Relaxed crystal structures

CaGeO3 (I41/a), relaxed in r2SCANh:
{"group": "I4_1/a", "origin": 2, "cell": {"a": 12.49, "c": 12.33}, "sites": [["Ca", "8c", 0, 0, 0], ["Ca", "8e", 0, 0.25, 0.3731], ["Ca", "16f", 0.1244, 0.0033, 0.2471], ["Ge", "4a", 0, 0.25, 0.125], ["Ge", "4b", 0, 0.25, 0.625], ["Ge", "8d", 0, 0, 0.5], ["Ge", "16f", 0.1266, 0.015, 0.7426], ["O", "16f", 0.0307, 0.0667, 0.8288], ["O", "16f", 0.0401, 0.1467, 0.5349], ["O", "16f", 0.0427, 0.4573, 0.3609], ["O", "16f", 0.0677, 0.333, 0.0332], ["O", "16f", 0.1388, 0.4736, 0.5562], ["O", "16f", 0.1719, 0.0386, 0.0501]]}

Ca3Al2Si3O12 (Ia-3d), relaxed in r2SCANh:
{"group": "Ia-3d", "cell": {"a": 11.821}, "sites": [["Ca", "24c", 0.125, 0, 0.25], ["Al", "16a", 0, 0, 0], ["Si", "24d", 0.375, 0, 0.25], ["O", "96h", 0.0383, 0.045, 0.6512]]}

SrCa3Hf4O12 (Pm), relaxed in r2SCANh:
{"group": "Pm", "cell": {"a": 5.604, "b": 8.011, "c": 5.744, "beta": 89.91}, "sites": [["Sr", "1a", -0.0017, 0, -0.0043], ["Ca", "1a", 0.4754, 0, 0.5059], ["Ca", "1b", 0.4983, 0.5, 0.415], ["Ca", "1b", 0.9782, 0.5, 0.9064], ["Hf", "2c", 0.4883, 0.2531, 0.9589], ["Hf", "2c", 0.9895, 0.2522, 0.4564], ["O", "1a", 0.5659, 0, 0.9201], ["O", "1a", 0.8897, 0, 0.4404], ["O", "1b", 0.0886, 0.5, 0.4894], ["O", "1b", 0.386, 0.5, 1.0013], ["O", "2c", 0.1963, 0.2095, 0.749], ["O", "2c", 0.291, 0.1985, 0.258], ["O", "2c", 0.6944, 0.3059, 0.6647], ["O", "2c", 0.7901, 0.3021, 0.159]]}

CaHf(BO3)2 (R-3), relaxed in r2SCANh:
{"group": "R-3", "cell": {"a": 4.915, "c": 16.048}, "sites": [["Ca", "3a", 0, 0, 0], ["Hf", "3b", 0, 0, 0.5], ["B", "6c", 0, 0, 0.243], ["O", "18f", 0.0383, 0.4064, 0.9102]]}

Sr2CaTeO6 (P21/c), relaxed in r2SCANh:
{"group": "P2_1/c", "cell": {"a": 5.781, "b": 5.842, "c": 10.013, "beta": 125.04}, "sites": [["Sr", "4e", 0.2579, 0.0358, 0.7499], ["Ca", "2a", 0, 0, 0], ["Te", "2d", 0.5, 0, 0.5], ["O", "4e", 0.1968, 0.0223, 0.2727], ["O", "4e", 0.2733, 0.6924, 0.0375], ["O", "4e", 0.3551, 0.2349, 0.0431]]}
